Relaxed structures: Fm-3m Mg2Si(111) on R-3m YOF(0001)

3 cells of Mg2Si(111) on 4 of YOF(0001), with [11-2] along [1-210]; the film is strained by −2.2% and −2.2% in the plane and +1.2% along its normal. The learned potential PET-MAD placed the film on the substrate, for up to three pairs of terminations. DFT then relaxed up to 6 Å on each side of the interface, with the rest of the substrate held and the rest of the film rigid, and the same atoms of each slab alone.

The interface (24 F, 42 Mg, 24 O, 21 Si and 24 Y atoms), relaxed in r2SCAN+rVV10:
135
Lattice="7.5721 0 0 -3.786 6.5576 0 0 0 57.6" pbc="T T F"
F 1.896 1.097 7.032
F 5.682 1.097 7.032
F 0.003 4.375 7.032
F 3.789 4.375 7.032
Y 0 2.186 8.095
Y 3.786 2.186 8.095
Y -1.893 5.464 8.095
Y 1.893 5.464 8.095
O 0.001 0 8.666
O 3.788 0 8.666
O -1.891 3.279 8.666
O 1.895 3.279 8.666
O 0 2.186 10.351
O 3.787 2.186 10.351
O -1.893 5.465 10.351
O 1.894 5.465 10.351
Y -0.001 0.001 10.913
Y 3.785 0.001 10.913
Y -1.894 3.279 10.913
Y 1.892 3.279 10.913
F 1.893 1.093 11.973
F 5.679 1.093 11.973
F 0 4.372 11.973
F 3.786 4.372 11.973
F 0 0 13.329
F 3.786 0 13.329
F -1.893 3.279 13.329
F 1.893 3.279 13.329
Y 1.893 1.093 14.375
Y 5.679 1.093 14.375
Y 0 4.372 14.375
Y 3.786 4.372 14.375
O 0 2.186 14.931
O 3.786 2.186 14.931
O -1.893 5.465 14.931
O 1.893 5.465 14.931
O 1.893 1.093 16.648
O 5.679 1.093 16.648
O 0 4.372 16.648
O 3.786 4.372 16.648
Y 0 2.186 17.204
Y 3.786 2.186 17.204
Y -1.893 5.465 17.204
Y 1.893 5.465 17.204
F 0 0 18.25
F 3.786 0 18.25
F -1.893 3.279 18.25
F 1.893 3.279 18.25
F -0.012 2.187 19.617
F 3.793 2.197 19.617
F -1.888 5.455 19.616
F 1.893 5.465 19.618
Y -0.001 0.021 20.656
Y -1.893 3.28 20.688
Y 1.911 3.271 20.655
Y -0.018 6.548 20.655
O 1.893 1.094 21.203
O 5.651 1.096 21.234
O 0.012 4.348 21.233
O 3.803 4.396 21.235
O 0.003 0.074 22.901
O 1.953 3.241 22.899
O -0.065 6.527 22.902
O -1.892 3.28 22.998
Y 1.893 1.095 23.508
Y 5.664 1.054 23.485
Y 0.042 4.381 23.485
Y 3.76 4.403 23.487
F 1.894 5.465 24.365
F 3.883 1.834 24.702
F 0.27 2.458 24.708
F -2.257 5.563 24.706
Mg 4.325 1.183 26.682
Mg 0.61 3.171 26.684
Mg -3.043 5.515 26.683
Si 6.883 1.052 27.459
Si 3.14 3.365 27.46
Si -0.558 5.452 27.458
Mg 1.893 1.104 28.442
Mg -1.893 3.29 28.434
Mg 1.893 5.476 28.459
Mg 6.923 1.092 30.252
Mg 3.153 3.312 30.252
Mg -0.612 5.467 30.251
Si 1.893 1.105 31.169
Si -1.893 3.291 31.187
Si 1.893 5.476 31.224
Mg 4.417 1.105 32.126
Mg 0.631 3.291 32.126
Mg -3.155 5.477 32.126
Mg 1.893 1.106 33.952
Mg -1.893 3.291 33.952
Mg 1.893 5.477 33.952
Si 4.418 1.106 34.885
Si 0.632 3.292 34.885
Si -3.154 5.478 34.885
Mg -0.631 1.105 35.819
Mg 3.155 3.291 35.819
Mg -0.631 5.477 35.819
Mg 4.417 1.106 37.645
Mg 0.631 3.291 37.645
Mg -3.155 5.477 37.645
Si -0.63 1.106 38.578
Si 3.156 3.292 38.578
Si -0.63 5.478 38.578
Mg 1.893 1.105 39.512
Mg -1.893 3.291 39.512
Mg 1.893 5.477 39.512
Mg -0.631 1.106 41.338
Mg 3.155 3.291 41.338
Mg -0.631 5.477 41.338
Si 1.894 1.106 42.271
Si -1.892 3.292 42.271
Si 1.894 5.478 42.271
Mg 4.417 1.105 43.205
Mg 0.631 3.291 43.205
Mg -3.155 5.477 43.205
Mg 1.893 1.106 45.031
Mg -1.893 3.291 45.031
Mg 1.893 5.477 45.031
Si 4.418 1.106 45.946
Si 0.632 3.292 45.946
Si -3.154 5.478 45.946
Mg -0.63 1.105 46.894
Mg 3.155 3.291 46.894
Mg -0.631 5.477 46.894
Mg 4.417 1.104 48.676
Mg 0.631 3.29 48.676
Mg -3.155 5.476 48.676
Si -0.631 1.104 49.675
Si 3.155 3.29 49.675
Si -0.631 5.476 49.675
Mg 1.891 1.105 50.422
Mg -1.895 3.291 50.422
Mg 1.891 5.477 50.422

The strained slab of Fm-3m Mg2Si(111) alone (42 Mg and 21 Si atoms), relaxed in r2SCAN+rVV10:
63
Lattice="7.5721 0 0 -3.786 6.5576 0 0 0 38.4" pbc="T T F"
Mg 4.417 1.114 7.357
Mg 0.631 3.3 7.357
Mg -3.155 5.486 7.357
Si -0.631 1.114 8.089
Si 3.155 3.3 8.089
Si -0.631 5.486 8.089
Mg 1.893 1.114 9.079
Mg -1.893 3.3 9.079
Mg 1.893 5.486 9.079
Mg -0.632 1.114 10.881
Mg 3.154 3.3 10.881
Mg -0.632 5.486 10.881
Si 1.892 1.114 11.823
Si -1.894 3.3 11.823
Si 1.892 5.486 11.823
Mg 4.416 1.114 12.75
Mg 0.63 3.3 12.75
Mg -3.156 5.486 12.75
Mg 1.893 1.114 14.576
Mg -1.893 3.3 14.576
Mg 1.893 5.486 14.576
Si 4.417 1.115 15.509
Si 0.631 3.3 15.509
Si -3.155 5.486 15.509
Mg -0.632 1.114 16.443
Mg 3.154 3.3 16.443
Mg -0.632 5.486 16.443
Mg 4.417 1.114 18.269
Mg 0.63 3.3 18.269
Mg -3.155 5.486 18.269
Si -0.631 1.115 19.202
Si 3.155 3.3 19.202
Si -0.631 5.486 19.202
Mg 1.892 1.114 20.136
Mg -1.894 3.3 20.136
Mg 1.892 5.486 20.136
Mg -0.631 1.114 21.962
Mg 3.155 3.3 21.962
Mg -0.632 5.486 21.962
Si 1.893 1.115 22.895
Si -1.893 3.3 22.895
Si 1.893 5.486 22.895
Mg 4.416 1.114 23.829
Mg 0.63 3.3 23.829
Mg -3.156 5.486 23.829
Mg 1.893 1.114 25.655
Mg -1.893 3.3 25.655
Mg 1.893 5.486 25.655
Si 4.417 1.115 26.571
Si 0.631 3.301 26.571
Si -3.155 5.487 26.571
Mg -0.631 1.114 27.518
Mg 3.155 3.3 27.518
Mg -0.631 5.485 27.518
Mg 4.416 1.113 29.3
Mg 0.63 3.299 29.3
Mg -3.156 5.485 29.3
Si -0.632 1.113 30.299
Si 3.154 3.298 30.299
Si -0.632 5.484 30.299
Mg 1.89 1.114 31.047
Mg -1.896 3.3 31.047
Mg 1.89 5.486 31.047
